Relaxed crystal structures

YRu2Al2B (P4/mmm), relaxed in r2SCAN:
{"group": "P4/mmm", "cell": {"a": 4.175, "c": 5.44}, "sites": [["Y", "1a", 0, 0, 0], ["Ru", "2e", 0, 0.5, 0.5], ["Al", "2h", 0.5, 0.5, 0.2403], ["B", "1b", 0, 0, 0.5]]}

SrRu2Al2B (P4/mmm), relaxed in r2SCAN:
{"group": "P4/mmm", "cell": {"a": 4.22, "c": 5.741}, "sites": [["Sr", "1a", 0, 0, 0], ["Ru", "2e", 0, 0.5, 0.5], ["Al", "2h", 0.5, 0.5, 0.2548], ["B", "1b", 0, 0, 0.5]]}

Mg2Ru3Al2 (I4/mmm), relaxed in r2SCAN:
{"group": "I4/mmm", "cell": {"a": 3.045, "c": 22.599}, "sites": [["Ru", "2a", 0, 0, 0], ["Ru", "4e", 0, 0, 0.1266], ["Al", "4e", 0, 0, 0.4355], ["Mg", "4e", 0, 0, 0.3016]]}

Ru3Zn2Al2 (I4/mmm), relaxed in r2SCAN:
{"group": "I4/mmm", "cell": {"a": 2.985, "c": 21.077}, "sites": [["Ru", "2a", 0, 0, 0], ["Ru", "4e", 0, 0, 0.1396], ["Al", "4e", 0, 0, 0.4299], ["Zn", "4e", 0, 0, 0.2876]]}

Ru3Ga2Al2 (I4/mmm), relaxed in r2SCAN:
{"group": "I4/mmm", "cell": {"a": 3.065, "c": 20.224}, "sites": [["Ru", "2a", 0, 0, 0], ["Ru", "4e", 0, 0, 0.1468], ["Al", "4e", 0, 0, 0.4291], ["Ga", "4e", 0, 0, 0.2887]]}

Ru2Ga2Al (I4/mmm), relaxed in r2SCAN:
{"group": "I4/mmm", "cell": {"a": 3.098, "c": 14.267}, "sites": [["Al", "2a", 0, 0, 0], ["Ru", "4e", 0, 0, 0.3951], ["Ga", "4e", 0, 0, 0.1955]]}

La2Ru2Al2B (I4/mmm), relaxed in PBEsol:
{"group": "I4/mmm", "cell": {"a": 4.177, "c": 15.846}, "sites": [["B", "2a", 0, 0, 0], ["Ru", "4c", 0, 0.5, 0], ["La", "4e", 0, 0, 0.17], ["Al", "4e", 0, 0, 0.4067]]}

Nd2Ru2Al2B (I4/mmm), relaxed in r2SCAN:
{"group": "I4/mmm", "cell": {"a": 4.193, "c": 15.589}, "sites": [["B", "2a", 0, 0, 0], ["Ru", "4c", 0, 0.5, 0], ["Nd", "4e", 0, 0, 0.1718], ["Al", "4e", 0, 0, 0.4053]]}

CaNdRu2Al2B (I4mm), relaxed in r2SCAN:
{"group": "I4mm", "cell": {"a": 4.195, "c": 15.506}, "sites": [["B", "2a", 0, 0, 0], ["Ru", "4b", 0, 0.5, 0.0037], ["Nd", "2a", 0, 0, 0.17], ["Ca", "2a", 0, 0, 0.8326], ["Al", "2a", 0, 0, 0.407], ["Al", "2a", 0, 0, 0.5975]]}

Ca2Ru2Al2B (I4/mmm), relaxed in r2SCAN:
{"group": "I4/mmm", "cell": {"a": 4.197, "c": 15.447}, "sites": [["B", "2a", 0, 0, 0], ["Ru", "4c", 0, 0.5, 0], ["Ca", "4e", 0, 0, 0.1693], ["Al", "4e", 0, 0, 0.4065]]}

Ca2Ru2Al2B (I4/mmm), relaxed in PBEsol:
{"group": "I4/mmm", "cell": {"a": 4.172, "c": 15.238}, "sites": [["B", "2a", 0, 0, 0], ["Ru", "4c", 0, 0.5, 0], ["Ca", "4e", 0, 0, 0.17], ["Al", "4e", 0, 0, 0.4043]]}

Sr2Ru2Al2B (I4/mmm), relaxed in r2SCAN:
{"group": "I4/mmm", "cell": {"a": 4.224, "c": 17.355}, "sites": [["B", "2a", 0, 0, 0], ["Ru", "4c", 0, 0.5, 0], ["Sr", "4e", 0, 0, 0.1629], ["Al", "4e", 0, 0, 0.4186]]}

SrCaRu2Al2B (I4mm), relaxed in r2SCAN:
{"group": "I4mm", "cell": {"a": 4.212, "c": 16.296}, "sites": [["B", "2a", 0, 0, 0], ["Ru", "4b", 0, 0.5, -0.0059], ["Sr", "2a", 0, 0, 0.1707], ["Ca", "2a", 0, 0, 0.8379], ["Al", "2a", 0, 0, 0.4064], ["Al", "2a", 0, 0, 0.582]]}

SrCa2Ru2Al2B (P4/mmm), relaxed in r2SCAN:
{"group": "P4/mmm", "cell": {"a": 4.201, "c": 10.822}, "sites": [["B", "1a", 0, 0, 0], ["Ru", "2f", 0, 0.5, 0], ["Ca", "2g", 0, 0, 0.2416], ["Al", "2h", 0.5, 0.5, 0.1333], ["Sr", "1d", 0.5, 0.5, 0.5]]}

Ca2Ru2Al2B (P4/mmm), relaxed in r2SCAN:
{"group": "P4/mmm", "cell": {"a": 4.194, "c": 15.714}, "sites": [["Ca", "1a", 0, 0, 0], ["B", "2g", 0, 0, 0.1688], ["Ru", "4i", 0, 0.5, 0.1786], ["Al", "2h", 0.5, 0.5, 0.0867], ["Al", "2h", 0.5, 0.5, 0.2688], ["Ca", "2g", 0, 0, 0.339], ["Ca", "1d", 0.5, 0.5, 0.5]]}

Ca2Ru2Al2B (C2/m), relaxed in r2SCAN:
{"group": "C2/m", "cell": {"a": 11.634, "b": 4.406, "c": 7.465, "beta": 135.12}, "sites": [["Ca", "4i", 0.561, 0, 0.2973], ["Ru", "4i", 0.204, 0, 0.0962], ["Al", "4i", 0.1723, 0, 0.7326], ["B", "2a", 0, 0, 0]]}
